Relaxed structures: amorphous Hf62Si19Sc13Al6 oxide

A learned potential made each cell by melting and quenching, and DFT then relaxed it at 0 K.

A cell of the glass, with its volume free (Al2Hf21O65Sc4Si7), relaxed in r2SCAN+rVV10:
99
Lattice="10.8012 0 0 0 10.8012 0 0 0 10.8012" pbc="T T T"
Si 6.742 1.341 0.07
O 3.973 4.198 0.143
Hf 2.46 0.352 0.338
O 5.528 2.446 0.275
Hf 2.617 5.707 0.279
O 0.949 1.741 0.384
O 6.282 10.663 0.503
O 9.774 3.348 0.725
Sc 7.759 7.126 0.728
O 1.048 9.379 0.659
O 0.903 4.911 0.956
O 5.884 8.041 1.014
Hf 9.858 1.339 1.135
O 7.813 1.628 1.275
O 9.553 8.008 1.275
O 3.389 1.684 1.592
O 2.422 7.416 1.989
Hf 4.596 3.367 2.117
Si 1.669 8.906 2.088
O 2.782 10.082 2.23
O 6.098 4.621 2.286
O 3.247 5.075 2.289
Hf 10.499 4.182 2.538
O 9.496 10.645 2.505
O 7.573 6.726 2.829
Hf 7.234 0.364 2.852
O 5.701 1.761 2.934
O 10.642 2.121 2.926
O 5.373 10.131 2.964
O 8.599 4.258 3.12
Si 7.267 5.127 3.247
Si 3.065 6.402 3.193
Hf 5.908 8.257 3.188
Hf 3.909 0.713 3.32
O 10.415 6.217 3.288
Hf 9.502 8.162 3.309
O 0.622 8.991 3.319
O 7.69 9.152 3.373
O 4.552 6.798 3.665
O 3.716 2.833 3.942
Hf 10.727 0.46 4.101
O 1.04 4.069 4.164
O 1.944 0.612 4.423
O 8.114 1.005 4.472
O 2.181 6.415 4.5
O 6.756 5.288 4.806
Hf 0.312 5.777 5.183
O 5.403 8.583 5.19
O 9.795 9.77 5.234
O 4.075 10.79 5.258
Hf 2.622 3.583 5.425
O 9.429 7.234 5.454
O 10.471 1.434 5.833
O 9.568 4.546 5.899
Sc 4.764 6.803 5.933
Si 2.599 0.204 5.97
Hf 8.038 5.831 6.226
Hf 8.455 0.387 6.29
O 3.703 5.014 6.324
O 1.501 9.863 6.458
O 6.338 0.967 6.646
O 2.491 1.802 6.59
O 7.337 9.501 6.556
O 1.207 4.38 6.694
O 0.912 6.913 6.743
Hf 5.359 10.021 6.699
Hf 10.726 8.652 6.798
O 6.502 6.938 7.037
Hf 10.369 3.021 7.052
O 3.545 7.709 7.259
O 8.635 2.09 7.365
O 3.516 10.644 7.591
Sc 2.388 5.901 7.747
Sc 6.719 2.584 7.81
O 7.57 4.536 7.824
O 9.344 9.482 8.018
O 8.906 6.631 8.102
Hf 7.562 8.326 8.146
Al 2.279 1.298 8.354
O 0.804 2.326 8.514
O 5.032 3.409 8.527
O 0.7 8.4 8.812
Hf 2.693 8.936 8.761
O 5.789 9.177 8.752
O 9.898 4.264 8.879
Si 8.572 5.222 8.937
O 1.681 10.722 9.282
O 7.164 1.519 9.374
O 1.943 4.754 9.414
O 3.31 1.856 9.711
O 2.934 7.118 9.737
Si 4.45 3.009 9.928
O 8.098 8.442 10.077
Hf 0.499 3.509 10.186
Hf 10.087 9.091 10.197
O 9.639 0.109 10.416
O 7.985 5.549 10.375
O 3.767 9.686 10.403
Al 5.484 9.288 10.564

A cell of the glass, with its volume free (Al2Hf21O63Sc4Si6), relaxed in r2SCAN+rVV10:
96
Lattice="10.5475 0 0 0 10.5475 0 0 0 10.5475" pbc="T T T"
O 1.282 3.091 0.126
O 5.782 3.664 0.056
O 4.431 6.353 0.121
Hf 0.616 9.652 0.085
O 2.262 0.399 0.325
Sc 10.278 5.424 0.273
O 6.335 7.811 0.358
O 6.194 0.289 0.46
O 8.3 5.957 0.554
O 10.392 7.492 0.78
Hf 4.151 0.229 0.931
Hf 8.036 0.211 1.23
O 3.43 3.938 1.151
O 10.104 0.724 1.334
O 9.337 3.703 1.287
Si 5.002 3.729 1.474
O 1.321 5.3 1.493
Hf 5.109 7.21 1.895
O 1.428 9.143 1.902
Al 1.792 3.59 1.96
O 8.134 8.874 1.995
O 5.113 2.236 2.13
O 5.631 5.059 2.249
O 3.242 6.915 2.428
Hf 1.35 7.181 2.404
O 4.613 9.214 2.365
O 3.081 0.532 2.821
O 0.802 2.324 2.872
Hf 0.974 0.312 2.971
O 7.816 1.19 2.972
Sc 9.293 2.955 3.155
O 6.336 7.254 3.516
O 2.52 3.783 3.618
Si 3.856 9.905 3.689
Hf 6.185 1.986 3.868
O 7.515 3.585 3.873
O 10.17 9.392 3.902
Hf 8.291 8.17 3.967
O 10.415 4.275 4.145
O 8.469 6.155 4.128
Hf 6.568 5.343 4.221
O 0.792 6.974 4.283
O 5.111 3.735 4.357
O 5.06 0.128 4.486
O 2.768 9.028 4.501
Si 3.619 4.19 4.708
O 1.272 0.609 4.923
O 9.666 2.134 5.338
Hf 1.13 2.73 5.261
O 3.538 5.699 5.283
Hf 0.895 8.852 5.412
Hf 10.083 5.702 5.459
O 7.32 8.897 5.548
O 6.518 1.74 5.794
O 9.513 7.738 5.798
O 3.086 3.355 6
O 6.166 5.456 6.21
Sc 6.091 10.333 6.308
O 0.831 4.545 6.467
O 8.528 4.618 6.629
Hf 8.242 2.304 6.673
O 1.306 7.149 6.948
Hf 2.648 5.216 7.029
O 10.515 9.772 7.02
O 7.968 0.222 7.153
O 1.312 2.045 7.241
Hf 8.609 8.87 7.258
Si 7.076 4.871 7.395
O 4.787 8.751 7.437
Al 0.119 0.854 7.617
O 2.88 0.17 8.044
O 5.438 0.509 8.103
O 6.922 3.347 8.098
O 9.401 1.963 8.208
O 3.752 6.257 8.37
Si 4.228 9.959 8.384
Si 0.776 7.337 8.499
O 2.986 3.822 8.647
O 9.687 7.472 8.612
O 7.243 8.275 8.616
O 6.836 5.72 8.782
Hf 2.393 1.836 9.117
Hf 5.349 7.433 9.074
O 0.543 0.764 9.339
O 1.19 5.931 9.282
O 1.501 8.542 9.263
O 9.46 4.191 9.393
Sc 6.105 1.755 9.518
O 4.317 9.267 9.88
O 4.194 1.698 10.048
Hf 2.928 5.195 10.089
Hf 9.956 2.326 10.204
Hf 7.67 4.312 10.241
O 9.073 9.741 10.165
O 7.941 2.072 10.492
Hf 8.305 7.89 10.473

A cell of the glass, with its volume free (Al3Hf21O66Sc5Si6), relaxed in r2SCAN+rVV10:
101
Lattice="10.7521 0 0 0 10.7521 0 0 0 10.7521" pbc="T T T"
Sc 0.367 6.334 0.003
Si 0.427 9.498 0.104
O 1.935 8.595 0.186
O 5.003 6.258 0.313
Hf 7 5.697 0.358
O 3.744 0.541 0.537
Hf 9.582 3.542 0.49
O 10.232 8.197 0.616
O 4.287 3.299 0.727
O 9.047 5.642 0.73
Sc 8.216 0.86 0.942
O 4.594 8.628 0.974
O 7.579 7.707 1.081
Hf 2.497 4.197 1.243
O 1.015 10.583 1.194
O 6.27 0.821 1.463
O 9.907 1.643 1.569
Hf 2.921 9.775 1.646
O 7.898 3.084 1.667
O 0.51 3.74 1.732
Hf 6.298 9.501 1.775
O 0.514 6.141 2.127
Hf 4.699 1.92 2.203
O 6.409 5.503 2.338
Hf 4.687 6.79 2.28
Sc 9.328 6.899 2.342
O 8.246 10.076 2.429
O 2.627 2.341 2.471
Hf 0.774 1.44 2.724
O 3.188 5.522 2.695
O 3.107 8.096 2.846
O 4.571 10.665 3.037
Al 0.013 4.492 3.283
O 9.124 5.058 3.3
O 5.928 8.146 3.28
Hf 7.356 3.959 3.38
O 0.086 8.358 3.434
O 2.173 10.554 3.481
O 5.653 2.926 3.559
Hf 1.615 7.044 3.624
O 0.092 2.849 3.992
O 8.467 7.611 3.954
Hf 9.333 9.523 3.995
O 10.412 0.44 4.381
Si 3.574 10.607 4.378
O 0.923 5.297 4.527
O 8.413 3.054 5.041
Hf 6.788 7.46 5.001
O 6.919 5.34 5.154
O 3.458 1.188 5.286
O 4.838 6.762 5.294
O 4.156 9.421 5.288
O 7.843 9.46 5.435
O 2.153 7.242 5.548
Hf 10.136 2.062 5.724
Al 1.634 4.784 6.026
O 3.321 4.606 6.165
O 1.091 3.1 6.314
Sc 5.069 5.027 6.406
Hf 8.195 4.413 6.519
Hf 3.648 7.936 6.464
O 8.846 0.655 6.772
O 9.019 6.208 6.784
O 2.035 9.882 6.823
Si 7.769 10.16 6.893
Hf 2.527 1.144 7.034
O 6.561 7.947 6.956
O 0.094 8.127 7.033
O 6.311 10.722 7.281
O 9.549 3.274 7.421
O 6.584 3.842 7.524
O 0.72 5.459 7.468
O 0.5 1.195 7.597
Si 10.326 6.669 7.597
Si 1.267 8.918 7.848
O 4.742 6.431 8.01
O 2.702 2.78 8.187
O 2.426 7.87 8.316
O 8.449 9.486 8.253
Si 5.936 7.499 8.36
Hf 0.677 3.346 8.534
O 3.71 0.43 8.556
Hf 9.66 0.57 8.729
O 5.05 8.739 8.949
Al 6.943 2.882 9.006
Hf 5.733 0.037 9.134
O 9.966 7.11 9.136
O 0.588 9.743 9.132
O 7.748 1.29 9.35
O 5.435 2.102 9.361
O 7.113 6.98 9.359
O 10.138 2.206 9.765
Hf 3.508 2.05 9.929
O 10.655 4.645 9.852
O 7.629 4.076 10.052
Sc 3.5 7.398 10.067
Hf 8.515 8.427 10.122
O 1.841 3.015 10.431
O 6.956 9.808 10.547
O 9.571 10.293 10.559
O 2.338 5.836 10.694

A cell of the glass, with its volume free (AlHf22O67Sc5Si7), relaxed in r2SCAN+rVV10:
102
Lattice="11.0099 0 0 0 11.0099 0 0 0 11.0099" pbc="T T T"
Si 8.209 0.029 0.096
O 5.137 8.252 0.066
O 8.009 5.456 0.218
Hf 8.624 7.327 0.236
O 9.748 0.158 0.425
Sc 2.841 5.166 0.425
O 4.858 1.829 0.469
Si 0.225 3.312 0.513
O 1.39 9.289 0.733
O 3.859 10.32 0.998
O 2.107 6.895 1.074
O 7.108 0.317 1.265
O 0.927 2.035 1.287
Sc 0.441 10.979 1.262
O 4.685 5.529 1.372
O 6.957 7.353 1.542
O 7.301 3.15 1.656
O 0.199 4.47 1.657
Hf 6.167 9.32 1.651
O 9.772 7.322 1.895
O 2.931 3.916 2.046
Hf 5.883 1.787 2.234
Hf 0.722 7.974 2.252
O 10.652 9.725 2.672
O 3.906 1.359 2.898
Al 4.271 4.739 2.88
O 4.599 8.521 2.855
O 7.701 9.23 3.006
Hf 2.226 2.372 3.057
O 5.647 10.771 3.09
O 1.577 0.415 3.182
Hf 3.509 10.335 3.245
O 8.746 5.17 3.311
O 5.437 3.571 3.413
Hf 8.193 7.249 3.409
Hf 10.673 4.756 3.586
O 1.892 8.964 3.608
O 0.68 6.46 3.727
O 7.189 1.724 3.936
Hf 7.354 3.841 3.971
O 3.717 5.814 4.08
O 6.595 6.178 4.141
O 0.969 3.428 4.247
Hf 4.924 7.271 4.419
Hf 0.353 10.34 4.43
Hf 7.186 10.687 4.395
O 9.288 0.091 4.605
O 9.387 3.011 4.711
O 9.51 7.77 4.731
O 3.065 2.566 5.095
O 6.324 8.918 5.16
O 3.815 10.596 5.172
Si 9.64 1.509 5.336
O 0.239 1.293 5.58
Hf 0.171 7.103 5.651
O 10.548 5.11 5.826
O 6.12 0.45 6.047
O 7.297 4.125 6.05
O 0.576 9.193 5.98
O 4.006 7.914 6.059
Sc 4.184 1.351 6.224
Hf 1.478 3.051 6.229
Hf 5.099 9.559 6.623
O 8.797 1.618 6.723
Hf 9.117 3.901 6.985
O 1.709 7.09 6.993
O 4.813 5.492 7.258
O 10.197 7.595 7.411
O 2.42 1.76 7.46
O 5.442 2.308 7.661
O 2.154 4.419 7.694
O 3.821 10.802 7.708
O 6.96 10.06 7.825
Hf 7.158 1.135 7.881
O 10.949 3.26 7.878
Hf 6.086 4.169 7.876
Hf 3.5 6.849 7.851
Sc 0.836 8.811 7.986
O 8.839 5.49 8.176
O 4.965 8.273 8.252
Si 2.504 0.446 8.433
O 1.111 10.687 8.423
O 7.848 3.125 8.475
Si 9.967 6.558 8.614
Si 0.934 4.252 8.752
O 0.269 5.68 9.033
O 2.442 8.348 9.159
Hf 6.341 9.06 9.412
O 7.142 7.252 9.692
O 7.827 0.851 9.77
O 6.018 4.44 9.855
O 9.991 7.604 9.859
O 2.9 0.772 9.989
O 3.801 6.265 9.996
O 5.357 10.719 9.993
O 1.375 3.807 10.318
O 9.855 3.119 10.782
Sc 7.895 3.536 10.771
Si 4.252 0.486 10.862
Hf 5.89 6.152 10.928
Hf 3.062 8.333 10.99
O 7.802 9.396 10.987

A cell of the glass, with its volume free (Al2Hf21O65Sc4Si7), relaxed in r2SCAN+rVV10:
99
Lattice="10.6285 0 0 0 10.6285 0 0 0 10.6285" pbc="T T T"
O 3.958 2.406 0.049
Hf 1.952 2.858 0.065
O 3.693 10.38 0.065
O 10.548 3.452 0.441
O 3.775 5.038 0.44
Si 7.731 6.33 0.503
Hf 1.488 10.156 0.542
O 1.293 6.289 0.625
O 8.799 1.148 0.733
O 10.184 9.595 0.702
Sc 4.664 6.875 1.038
O 7.748 7.863 1.006
Si 4.959 10.344 1.212
Hf 10.287 5.196 1.363
Sc 7.433 2.292 1.66
O 5.75 3.697 1.71
O 5.815 1.064 1.796
O 8.249 5.353 1.759
O 5.271 8.832 1.776
O 1.971 8.754 1.904
O 1.053 0.902 2.007
Si 1.701 7.162 2.044
O 2.359 3.159 2.08
Hf 4.281 2.399 2.329
Sc 9.784 0.083 2.456
O 3.736 0.261 2.465
O 3.159 6.554 2.492
O 7.979 9.937 2.497
O 5.823 6.482 2.695
O 0.312 6.831 2.814
Hf 7.023 8.302 2.992
O 0.068 4.405 3.1
O 9.546 1.981 3.184
Hf 0.893 2.526 3.402
O 7.443 3.055 3.534
Hf 7.092 5.055 3.618
O 8.178 6.883 3.898
Hf 2.642 10.172 4.004
O 0.368 10.072 4.122
O 4.47 2.869 4.163
Hf 4.341 6.886 4.205
O 2.69 8.155 4.403
O 5.661 8.502 4.48
O 2.2 1.464 4.555
Si 8.83 2.766 4.556
Sc 9.962 6.081 4.591
O 8.645 4.461 4.942
O 5.883 5.651 5.071
O 10.466 2.835 5.248
O 8.226 1.504 5.403
O 3.318 5.618 5.444
O 4.163 10.62 5.364
O 0.085 7.848 5.51
Si 0.261 9.442 5.614
Hf 3.826 2.09 5.856
O 0.677 5.498 6.047
Hf 2.007 7.068 6.081
O 1.762 9.654 6.3
O 4.148 7.572 6.355
O 7.577 9.153 6.438
Hf 5.364 9.268 6.404
O 2.403 3.233 6.519
O 5.446 3.361 6.518
O 10.057 10.23 6.745
Hf 5.109 5.751 6.913
Hf 0.571 3.68 6.974
Hf 8.177 0.467 7.062
O 8.756 6.72 7.259
O 6.083 0.386 7.405
O 6.225 7.383 7.515
Si 7.76 7.945 7.568
Si 6.526 3.192 7.697
O 7.921 2.419 7.775
Hf 1.289 0.403 7.921
O 3.165 1.133 7.854
O 0.006 1.907 7.889
O 6.896 4.77 8.068
O 2.189 7.121 8.082
O 4.303 9.417 8.183
O 9.723 4.16 8.38
Al 8.585 5.426 8.412
O 4.312 5.073 8.62
O 5.615 2.535 8.888
Al 3.012 8.519 8.872
O 8.773 0.444 9.033
O 8.073 8.6 8.999
Hf 4.779 0.621 9.055
O 1.706 4.064 9.124
O 1.569 9.472 9.195
Hf 9.216 2.395 9.586
Hf 2.654 5.756 9.57
O 1.222 1.205 9.951
O 8.914 5.993 10.088
O 3.517 7.574 10.227
Hf 5.424 4.019 10.315
O 7.568 3.285 10.441
O 6.146 10.357 10.455
O 6.25 5.948 10.619
Hf 8.214 9.823 10.587

A cell of the glass, with its volume free (Al2Hf21O63Sc4Si6), relaxed in r2SCAN+rVV10:
96
Lattice="10.6545 0 0 0 10.6545 0 0 0 10.6545" pbc="T T T"
Hf 9.789 5.863 0.124
Sc 7.031 7.22 0.264
O 4.714 1.923 0.465
O 9.685 10.466 0.58
Hf 8.22 1.589 0.866
O 5.023 6.154 0.891
O 6.963 3.269 0.987
O 8.911 7.543 0.977
O 2.587 7.999 0.974
O 4.099 10.259 1.476
O 0.231 5.523 1.733
O 9.737 2.138 1.977
Sc 9.809 8.996 2.025
Hf 3.947 1.531 2.25
O 2.122 2.105 2.396
O 6.519 7.349 2.443
Si 5.178 6.387 2.5
O 0.915 10.046 2.524
O 7.09 1.287 2.574
Hf 2.746 9.125 2.598
Hf 6.857 3.503 3.027
O 8.298 4.885 3.052
Hf 0.438 1.451 3.194
O 3.981 7.241 3.234
O 8.403 9.604 3.212
O 5.465 5.029 3.284
Hf 10.145 5.246 3.469
O 4.967 2.631 3.551
O 3.534 0.152 3.857
O 9.616 7.414 3.853
O 0.221 3.416 4.111
Hf 7.513 7.9 4.08
O 1.946 8.325 4.323
Hf 7.581 0.534 4.401
O 9.585 0.804 4.639
O 2.909 4.605 4.573
O 7.504 2.624 4.703
O 6.336 9.407 4.726
Al 4.283 3.598 4.841
O 0.893 5.944 4.911
Hf 2.942 6.596 4.965
O 1.355 0.83 5.103
Si 2.98 0.718 5.302
O 7.291 6.53 5.449
Hf 0.236 7.895 5.412
O 3.322 2.282 5.671
Hf 1.286 3.807 5.765
O 5.45 4.196 5.99
O 6.31 0.777 6.154
O 4.364 6.556 6.191
Al 5.542 9.816 6.346
O 3.659 10.207 6.323
Hf 10.301 0.697 6.542
Sc 6.669 2.76 6.554
O 10.393 4.828 6.744
O 0.436 9.473 6.682
O 1.852 7.433 6.822
O 8.52 9.996 6.807
Hf 6.084 6.021 6.919
O 0.296 2.561 7.039
O 9.868 7.207 6.978
O 6.025 8.221 7.047
O 8.546 1.931 7.088
O 2.381 4.702 7.304
O 1.639 0.757 7.693
O 7.505 4.412 7.794
Hf 2.277 9.409 7.823
Hf 9.422 3.546 8.022
Hf 0.735 6.069 8.006
Sc 9.526 8.696 8.228
Hf 7.577 0.562 8.33
O 5.755 10.111 8.344
O 6.227 2.134 8.521
O 9.672 0.273 8.737
Si 3.211 4.407 8.7
O 3.604 8.276 8.676
Si 6.1 8.439 8.697
O 4.816 4.47 8.822
O 5.908 6.766 8.964
Si 2.213 1.428 9.066
O 2.725 2.931 9.126
O 7.725 8.538 9.144
O 3.332 0.264 9.28
O 10.55 4.6 9.338
O 10.508 7.152 9.449
O 0.88 9.424 9.402
O 2.562 5.682 9.532
O 8.498 2.62 9.702
Hf 6.605 3.787 9.681
Si 0.049 0.033 9.996
O 1.032 1.304 10.201
Hf 3.747 7.19 10.29
Hf 5.044 0.117 10.352
O 7.094 0.335 10.372
O 7.849 5.432 10.374
O 5.476 8.642 10.376
